Relaxed structures from a DFT study of XeF2 adsorbed on β-Si3N4(0001) with 6.0 NH2 and 6.0 NH per nm²

They can include metastable forms and reference structures, such as a clean host or a free molecule. Learned potentials proposed many of the starting structures, and made any amorphous part.

A slab (F2H45N69Si45Xe), relaxed in r2SCAN+rVV10 with the first 60 atoms held:
162
Lattice="13.1581 0 0 -6.5791 11.3953 0 0 0 30" pbc="T T F"
H 10.907 0.976 5
H 6.859 1.361 5
H 1.971 1.461 5
H 4.328 4.775 5
H 0.28 5.159 5
H 8.55 5.26 5
H -2.251 8.573 5
H 6.859 8.957 5
H 1.971 9.058 5
H 4.546 1.866 5.36
H -0.657 2.727 5.36
H 9.268 3.005 5.359
H -2.033 5.664 5.36
H 5.922 6.525 5.36
H 2.689 6.803 5.359
H 4.546 9.463 5.36
H -0.657 10.323 5.36
H -3.89 10.602 5.359
N 8.772 0 6.197
Si 10.487 0.212 6.197
Si 7.731 1.379 6.197
Si 1.52 2.207 6.197
N -0.203 2.392 6.197
N 4.609 2.426 6.197
N 8.752 2.779 6.197
N 2.193 3.798 6.197
Si 3.908 4.011 6.197
Si 1.152 5.177 6.197
Si 8.099 6.006 6.197
N -1.97 6.225 6.197
N 6.376 6.191 6.197
N 2.173 6.577 6.197
N -4.386 7.597 6.197
Si -2.672 7.809 6.197
Si 7.731 8.975 6.197
Si 1.52 9.804 6.197
N -0.203 9.989 6.197
N 4.609 10.023 6.197
N -4.406 10.375 6.197
N 4.386 0 7.649
N 10.985 1.02 7.649
N 1.97 1.372 7.649
N 6.782 1.406 7.649
Si 5.059 1.591 7.649
Si -1.152 2.42 7.649
Si 9.251 3.586 7.649
N -2.193 3.799 7.649
N 4.406 4.818 7.649
N 0.203 5.205 7.649
N 8.549 5.171 7.649
Si -1.52 5.389 7.649
Si 5.427 6.218 7.649
Si 2.672 7.384 7.649
N 4.386 7.597 7.649
N -2.173 8.617 7.649
N 1.97 8.969 7.649
N 6.782 9.003 7.649
Si 5.059 9.188 7.649
Si -1.152 10.017 7.649
Si -3.908 11.183 7.649
N 8.778 0 9.13
Si 10.507 0.227 9.139
Si 7.744 1.387 9.109
Si 1.518 2.218 9.101
N -0.201 2.427 9.084
N 4.64 2.416 9.102
N 8.765 2.791 9.095
N 2.206 3.804 9.115
Si 3.926 4.001 9.112
Si 1.164 5.187 9.102
Si 8.082 5.99 9.112
N -1.955 6.216 9.096
N 6.364 6.183 9.088
N 2.178 6.589 9.087
N 8.76 7.587 9.119
Si -2.68 7.794 9.1
Si 7.724 8.983 9.119
Si 1.508 9.803 9.117
N -0.221 9.988 9.09
N 4.615 10.02 9.111
N -4.407 10.386 9.094
N 11.024 1.026 10.524
N 1.956 1.388 10.547
Si -1.173 2.418 10.55
Si 5.409 6.221 10.549
Si 2.687 7.404 10.544
N 4.389 7.604 10.537
N -2.203 8.606 10.541
Si -1.201 10.011 10.533
N 4.37 0.009 10.616
N 6.824 1.377 10.573
Si 5.096 1.575 10.567
Si 9.268 3.582 10.574
N -2.182 3.825 10.647
N 4.418 4.801 10.557
N 0.24 5.234 10.563
N 8.513 5.151 10.57
Si -1.487 5.401 10.57
N 1.926 8.963 10.568
N 6.788 9.025 10.574
Si 5.059 9.196 10.592
Si -3.923 11.206 10.559
N 4.596 2.449 11.931
N -0.124 2.489 11.906
N 8.839 2.614 11.913
N -2 6.278 11.938
N 6.405 6.272 11.921
N 2.262 6.502 11.916
N -0.223 10.007 11.9
N -4.42 10.341 11.935
Si 1.566 2.229 12.023
Si 1.202 5.174 12.027
Si 8.088 6.018 12.033
Si -2.7 7.839 12.032
Si 7.772 1.275 12.056
N 2.229 3.808 12.142
Si 3.941 4.021 12.066
N 8.761 7.594 12.134
Si 7.72 8.973 12.075
Si 1.434 9.712 12.094
N 4.529 9.85 12.075
N 2.158 11.264 12.303
H 9.612 2.523 12.582
H -0.434 3.188 12.584
H -2.387 5.652 12.645
H 4.278 1.827 12.671
H 5.855 6.664 12.706
H 2.884 6.759 12.694
H 4.553 9.031 12.724
H -3.715 10.384 12.668
H -0.62 10.538 12.67
Si 3.756 11.134 12.905
H 11.85 1.545 12.965
N 6.761 1.306 13.444
N 2.111 1.413 13.431
N 0.203 5.125 13.427
N 8.649 5.158 13.41
N -2.284 8.723 13.445
N 11.04 1.19 13.464
H 8.425 4.177 13.502
N 4.502 4.668 13.538
H 1.185 7.875 13.472
N 1.566 8.809 13.531
H 6.146 2.079 13.642
H -0.48 5.856 13.569
F 4.505 7.461 13.577
N 6.925 9.096 13.58
H 1.747 0.505 13.674
H 5.499 4.531 13.663
H -1.321 8.838 13.725
H 6.495 9.998 13.743
H 4.327 5.655 13.756
H 6.226 8.398 13.841
H 2.446 8.771 14.031
H 2.223 2.001 14.245
H -2.885 8.553 14.241
H 7.167 0.913 14.281
H 0.693 4.912 14.286
H 8.563 5.642 14.294
F 3.601 10.432 14.37
H 11.238 1.148 14.456
Xe 2.549 6.479 16.408

A slab (F2H45N69Si45Xe), relaxed in r2SCAN+rVV10 with the first 60 atoms held:
162
Lattice="13.1581 0 0 -6.5791 11.3953 0 0 0 30" pbc="T T F"
H 10.907 0.976 5
H 6.859 1.361 5
H 1.971 1.461 5
H 4.328 4.775 5
H 0.28 5.159 5
H 8.55 5.26 5
H -2.251 8.573 5
H 6.859 8.957 5
H 1.971 9.058 5
H 4.546 1.866 5.36
H -0.657 2.727 5.36
H 9.268 3.005 5.359
H -2.033 5.664 5.36
H 5.922 6.525 5.36
H 2.689 6.803 5.359
H 4.546 9.463 5.36
H -0.657 10.323 5.36
H -3.89 10.602 5.359
N 8.772 0 6.197
Si 10.487 0.212 6.197
Si 7.731 1.379 6.197
Si 1.52 2.207 6.197
N -0.203 2.392 6.197
N 4.609 2.426 6.197
N 8.752 2.779 6.197
N 2.193 3.798 6.197
Si 3.908 4.011 6.197
Si 1.152 5.177 6.197
Si 8.099 6.006 6.197
N -1.97 6.225 6.197
N 6.376 6.191 6.197
N 2.173 6.577 6.197
N -4.386 7.597 6.197
Si -2.672 7.809 6.197
Si 7.731 8.975 6.197
Si 1.52 9.804 6.197
N -0.203 9.989 6.197
N 4.609 10.023 6.197
N -4.406 10.375 6.197
N 4.386 0 7.649
N 10.985 1.02 7.649
N 1.97 1.372 7.649
N 6.782 1.406 7.649
Si 5.059 1.591 7.649
Si -1.152 2.42 7.649
Si 9.251 3.586 7.649
N -2.193 3.799 7.649
N 4.406 4.818 7.649
N 0.203 5.205 7.649
N 8.549 5.171 7.649
Si -1.52 5.389 7.649
Si 5.427 6.218 7.649
Si 2.672 7.384 7.649
N 4.386 7.597 7.649
N -2.173 8.617 7.649
N 1.97 8.969 7.649
N 6.782 9.003 7.649
Si 5.059 9.188 7.649
Si -1.152 10.017 7.649
Si -3.908 11.183 7.649
Si 10.496 0.199 9.108
Si 7.742 1.388 9.109
Si 1.499 2.209 9.108
N -0.223 2.389 9.096
N 4.623 2.421 9.087
N 8.767 2.787 9.091
N 2.192 3.8 9.112
Si 3.917 3.998 9.109
Si 1.159 5.196 9.109
Si 8.074 5.994 9.108
N -1.96 6.21 9.096
N 6.353 6.188 9.098
N 2.179 6.596 9.095
N 8.767 7.595 9.11
Si -2.659 7.792 9.1
Si 7.729 8.996 9.11
Si 1.51 9.802 9.109
N -0.21 9.989 9.085
N 4.617 10.008 9.095
N -4.403 10.388 9.087
N 2.196 11.392 9.111
N 4.391 0.005 10.545
Si 5.093 1.588 10.546
N 8.527 5.159 10.543
N -2.166 8.611 10.53
Si -1.165 10.009 10.539
Si -3.905 11.219 10.537
N 10.982 0.999 10.559
N 1.951 1.384 10.551
N 6.806 1.415 10.557
Si -1.163 2.397 10.571
Si 9.246 3.595 10.563
N -2.189 3.799 10.645
N 4.406 4.787 10.565
N 0.222 5.212 10.557
Si -1.493 5.385 10.568
Si 5.4 6.198 10.566
Si 2.655 7.408 10.57
N 4.381 7.6 10.642
N 1.932 8.976 10.567
N 6.794 9.037 10.558
Si 5.075 9.191 10.571
N -0.163 2.39 11.949
N 4.537 2.413 11.92
N 6.419 6.203 11.933
N -1.995 6.279 11.934
N 2.168 6.517 11.938
N -0.202 10.026 11.942
N -4.353 10.314 11.909
Si 10.455 0.225 12.033
N 8.743 2.751 11.951
Si 3.895 3.992 12.038
Si 1.148 5.145 12.035
Si 8.118 5.99 12.016
N 8.766 7.588 11.966
Si -2.693 7.844 11.991
Si 7.74 8.97 12.024
Si 1.5 9.815 12.04
N 4.572 10.055 11.952
N 8.749 -0.001 12.125
Si 7.717 1.385 12.062
Si 1.534 2.188 12.058
N 2.193 3.782 12.137
H 4.493 1.766 12.713
H 9.479 2.728 12.655
H -0.523 3.027 12.658
H -2.344 5.682 12.684
H 2.888 6.522 12.659
H 6.086 6.827 12.669
H 4.193 9.431 12.665
H -0.716 10.473 12.714
H -3.783 10.569 12.719
N 10.845 1.131 13.438
N 4.338 4.868 13.446
N 0.16 5.062 13.435
N 2.062 8.995 13.441
N 1.879 1.364 13.511
N 6.865 1.504 13.532
N 8.712 5.343 13.466
N -2.415 8.596 13.496
N 6.891 8.829 13.485
H 5.31 5.079 13.618
H 1.694 8.071 13.616
H -2.219 9.596 13.642
F -2.118 11.365 13.567
H 1.242 0.612 13.739
H 2.823 1.048 13.739
H 11.805 1.313 13.683
H 6.542 2.439 13.748
H -0.432 5.84 13.685
H 6.114 0.85 13.767
H 8.567 4.393 13.764
H 6.173 9.471 13.777
H 8.794 6.05 14.223
H 7.491 8.466 14.245
H 10.28 0.935 14.253
H 3.878 4.562 14.293
H 0.602 4.66 14.251
H -3.065 8.171 14.264
H 1.989 9.556 14.282
F -4.219 7.6 14.97
Xe -0.421 9.887 16.357

A slab (F2H45N69Si45Xe), relaxed in r2SCAN+rVV10 with the first 60 atoms held:
162
Lattice="13.1581 0 0 -6.5791 11.3953 0 0 0 30" pbc="T T F"
H 10.907 0.976 5
H 6.859 1.361 5
H 1.971 1.461 5
H 4.328 4.775 5
H 0.28 5.159 5
H 8.55 5.26 5
H -2.251 8.573 5
H 6.859 8.957 5
H 1.971 9.058 5
H 4.546 1.866 5.36
H -0.657 2.727 5.36
H 9.268 3.005 5.359
H -2.033 5.664 5.36
H 5.922 6.525 5.36
H 2.689 6.803 5.359
H 4.546 9.463 5.36
H -0.657 10.323 5.36
H -3.89 10.602 5.359
N 8.772 0 6.197
Si 10.487 0.212 6.197
Si 7.731 1.379 6.197
Si 1.52 2.207 6.197
N -0.203 2.392 6.197
N 4.609 2.426 6.197
N 8.752 2.779 6.197
N 2.193 3.798 6.197
Si 3.908 4.011 6.197
Si 1.152 5.177 6.197
Si 8.099 6.006 6.197
N -1.97 6.225 6.197
N 6.376 6.191 6.197
N 2.173 6.577 6.197
N -4.386 7.597 6.197
Si -2.672 7.809 6.197
Si 7.731 8.975 6.197
Si 1.52 9.804 6.197
N -0.203 9.989 6.197
N 4.609 10.023 6.197
N -4.406 10.375 6.197
N 4.386 0 7.649
N 10.985 1.02 7.649
N 1.97 1.372 7.649
N 6.782 1.406 7.649
Si 5.059 1.591 7.649
Si -1.152 2.42 7.649
Si 9.251 3.586 7.649
N -2.193 3.799 7.649
N 4.406 4.818 7.649
N 0.203 5.205 7.649
N 8.549 5.171 7.649
Si -1.52 5.389 7.649
Si 5.427 6.218 7.649
Si 2.672 7.384 7.649
N 4.386 7.597 7.649
N -2.173 8.617 7.649
N 1.97 8.969 7.649
N 6.782 9.003 7.649
Si 5.059 9.188 7.649
Si -1.152 10.017 7.649
Si -3.908 11.183 7.649
N 8.772 0.001 9.116
Si 10.496 0.207 9.11
Si 7.749 1.39 9.089
Si 1.505 2.206 9.112
N -0.213 2.394 9.092
N 4.6 2.417 9.09
N 8.754 2.795 9.094
N 2.194 3.799 9.137
Si 3.903 4.011 9.098
Si 1.153 5.189 9.107
Si 8.089 6.002 9.108
N -1.946 6.223 9.099
N 6.36 6.184 9.096
N 2.19 6.581 9.093
N 8.772 7.593 9.113
Si -2.669 7.797 9.103
Si 7.729 8.97 9.099
Si 1.516 9.803 9.103
N -0.216 9.991 9.101
N 4.616 10.011 9.096
N -4.404 10.378 9.099
N 6.776 1.401 10.532
Si 5.081 1.534 10.473
Si -1.17 2.424 10.55
N 1.976 8.974 10.55
N 6.782 8.977 10.543
N 10.978 1.017 10.555
N 1.992 1.385 10.57
Si 9.248 3.607 10.561
N -2.198 3.815 10.624
N 4.437 4.783 10.563
N 0.225 5.202 10.563
N 8.538 5.183 10.56
Si -1.494 5.39 10.566
Si 5.432 6.219 10.564
Si 2.667 7.394 10.556
N -2.202 8.617 10.563
Si 5.068 9.191 10.563
Si -1.158 9.991 10.559
Si -3.932 11.184 10.554
N -2.206 11.386 10.623
N 4.386 7.594 10.661
N -0.136 2.46 11.888
N 8.725 2.723 11.9
N 2.178 6.474 11.911
N -0.163 10.013 11.94
N 4.59 10.078 11.948
Si 10.474 0.252 12.044
Si 7.737 1.354 11.991
N 4.611 2.413 12.013
Si 3.875 4.102 12.03
Si 1.14 5.115 12.046
Si 8.123 5.99 12.044
N 6.422 6.185 11.951
N -1.991 6.267 11.956
Si -2.701 7.822 12.026
Si 7.705 8.95 12.013
Si 1.531 9.803 12.017
N -4.445 10.345 11.96
Si 1.534 2.158 12.067
N 8.757 7.603 12.126
N 2.183 11.386 12.111
N 2.216 3.741 12.203
H 5.551 2.346 12.617
H -2.449 5.631 12.614
H 4.201 9.447 12.647
H -0.699 2.37 12.732
H 2.811 6.605 12.693
H 6.072 6.836 12.653
H 4.025 0.637 12.758
N 3.698 1.604 12.803
H 9.13 2.915 12.825
H -0.71 9.724 12.756
H -4.577 10.939 12.77
N 6.715 1.611 13.382
N 6.742 8.895 13.435
N 2.058 8.978 13.434
N 10.939 1.068 13.469
F 1.379 1.312 13.466
N 4.391 4.833 13.471
N 0.313 5.22 13.539
N 8.713 5.263 13.469
H -0.531 5.774 13.536
N -2.149 8.627 13.47
H 6.076 9.629 13.62
H 5.353 5.07 13.652
H 1.666 8.076 13.663
H 6.39 0.754 13.815
H 3.773 1.922 13.768
H 8.596 4.321 13.86
H 11.765 0.8 13.979
H 10.249 1.572 14.036
H 0.15 4.36 14.041
H -2.868 9.065 14.028
H 7.359 2.096 14.056
H -1.544 8.077 14.066
H 8.941 5.916 14.204
H 3.821 4.742 14.297
H 7.204 8.577 14.274
H 2.14 9.562 14.254
F 8.849 2.704 14.555
Xe -2.089 4.425 16.35

A slab (F2H45N69Si45Xe), relaxed in r2SCAN+rVV10 with the first 60 atoms held:
162
Lattice="13.1581 0 0 -6.5791 11.3953 0 0 0 30" pbc="T T F"
H 10.907 0.976 5
H 6.859 1.361 5
H 1.971 1.461 5
H 4.328 4.775 5
H 0.28 5.159 5
H 8.55 5.26 5
H -2.251 8.573 5
H 6.859 8.957 5
H 1.971 9.058 5
H 4.546 1.866 5.36
H -0.657 2.727 5.36
H 9.268 3.005 5.359
H -2.033 5.664 5.36
H 5.922 6.525 5.36
H 2.689 6.803 5.359
H 4.546 9.463 5.36
H -0.657 10.323 5.36
H -3.89 10.602 5.359
N 8.772 0 6.197
Si 10.487 0.212 6.197
Si 7.731 1.379 6.197
Si 1.52 2.207 6.197
N -0.203 2.392 6.197
N 4.609 2.426 6.197
N 8.752 2.779 6.197
N 2.193 3.798 6.197
Si 3.908 4.011 6.197
Si 1.152 5.177 6.197
Si 8.099 6.006 6.197
N -1.97 6.225 6.197
N 6.376 6.191 6.197
N 2.173 6.577 6.197
N -4.386 7.597 6.197
Si -2.672 7.809 6.197
Si 7.731 8.975 6.197
Si 1.52 9.804 6.197
N -0.203 9.989 6.197
N 4.609 10.023 6.197
N -4.406 10.375 6.197
N 4.386 0 7.649
N 10.985 1.02 7.649
N 1.97 1.372 7.649
N 6.782 1.406 7.649
Si 5.059 1.591 7.649
Si -1.152 2.42 7.649
Si 9.251 3.586 7.649
N -2.193 3.799 7.649
N 4.406 4.818 7.649
N 0.203 5.205 7.649
N 8.549 5.171 7.649
Si -1.52 5.389 7.649
Si 5.427 6.218 7.649
Si 2.672 7.384 7.649
N 4.386 7.597 7.649
N -2.173 8.617 7.649
N 1.97 8.969 7.649
N 6.782 9.003 7.649
Si 5.059 9.188 7.649
Si -1.152 10.017 7.649
Si -3.908 11.183 7.649
Si 10.494 0.199 9.105
Si 7.739 1.388 9.107
Si 1.506 2.21 9.105
N -0.222 2.389 9.1
N 4.619 2.419 9.09
N 8.759 2.796 9.099
N 2.195 3.8 9.109
Si 3.916 4.001 9.104
Si 1.16 5.189 9.106
Si 8.081 6.002 9.11
N -1.963 6.211 9.097
N 6.355 6.186 9.1
N 2.182 6.592 9.099
N 8.764 7.595 9.114
Si -2.676 7.794 9.088
Si 7.733 8.988 9.106
Si 1.509 9.802 9.106
N -0.213 9.988 9.09
N 4.621 10.007 9.1
N -4.407 10.389 9.09
N 2.195 11.393 9.112
Si 5.078 1.578 10.545
N -2.194 8.622 10.517
Si -1.172 10.015 10.542
Si -3.904 11.207 10.545
N 4.386 0.003 10.565
N 10.973 1.004 10.556
N 1.959 1.385 10.553
N 6.797 1.406 10.554
Si -1.167 2.403 10.571
Si 9.246 3.607 10.572
N 4.406 4.791 10.563
N 0.221 5.197 10.555
N 8.544 5.188 10.562
Si -1.497 5.383 10.564
Si 5.414 6.201 10.572
Si 2.661 7.402 10.572
N 1.938 8.976 10.563
N 6.802 9.017 10.566
Si 5.076 9.182 10.573
N -2.192 3.799 10.655
N 4.384 7.594 10.657
N -0.164 2.382 11.946
N 4.533 2.419 11.919
N 8.733 2.738 11.942
N 6.438 6.2 11.936
N -1.967 6.3 11.918
N 2.15 6.521 11.939
N -0.205 10 11.946
N 4.559 10.059 11.942
N -4.366 10.318 11.918
Si 10.443 0.228 12.029
Si 3.888 4 12.035
Si 1.137 5.145 12.046
Si -2.675 7.848 11.987
Si 7.744 8.975 12.038
Si 1.497 9.804 12.041
Si 7.708 1.374 12.061
Si 1.534 2.193 12.061
N 2.191 3.786 12.133
Si 8.136 6.004 12.061
N -4.371 7.607 12.146
N 2.161 11.386 12.132
H 4.177 9.431 12.649
H 4.491 1.784 12.719
H 9.459 2.731 12.657
H -0.53 3.008 12.663
H -2.108 5.735 12.749
H 2.849 6.555 12.679
H 6.065 6.794 12.674
H -0.708 10.456 12.717
H -3.778 10.583 12.714
N 10.842 1.125 13.438
N 4.342 4.867 13.446
N 6.768 8.913 13.446
N 2.067 8.989 13.445
N 1.857 1.384 13.529
N 6.851 1.502 13.53
N 0.181 5.034 13.46
N 8.609 5.252 13.505
N -2.192 8.578 13.482
H 5.319 5.046 13.628
H 1.667 8.084 13.649
H 6.091 9.639 13.621
F -2.163 11.302 13.629
H 1.252 0.589 13.689
H 11.801 1.315 13.681
H 6.474 2.425 13.704
H 8.451 4.282 13.71
H -2.219 9.604 13.664
H 6.129 0.825 13.781
H 2.803 1.085 13.768
H -0.413 5.76 13.84
H 0.604 4.502 14.208
H 9.218 5.71 14.169
H 10.27 0.944 14.252
H 3.858 4.587 14.288
H 7.238 8.62 14.292
H 2.03 9.57 14.273
H -2.012 7.509 14.432
F -1.954 6.605 14.929
Xe -0.276 10.03 16.415
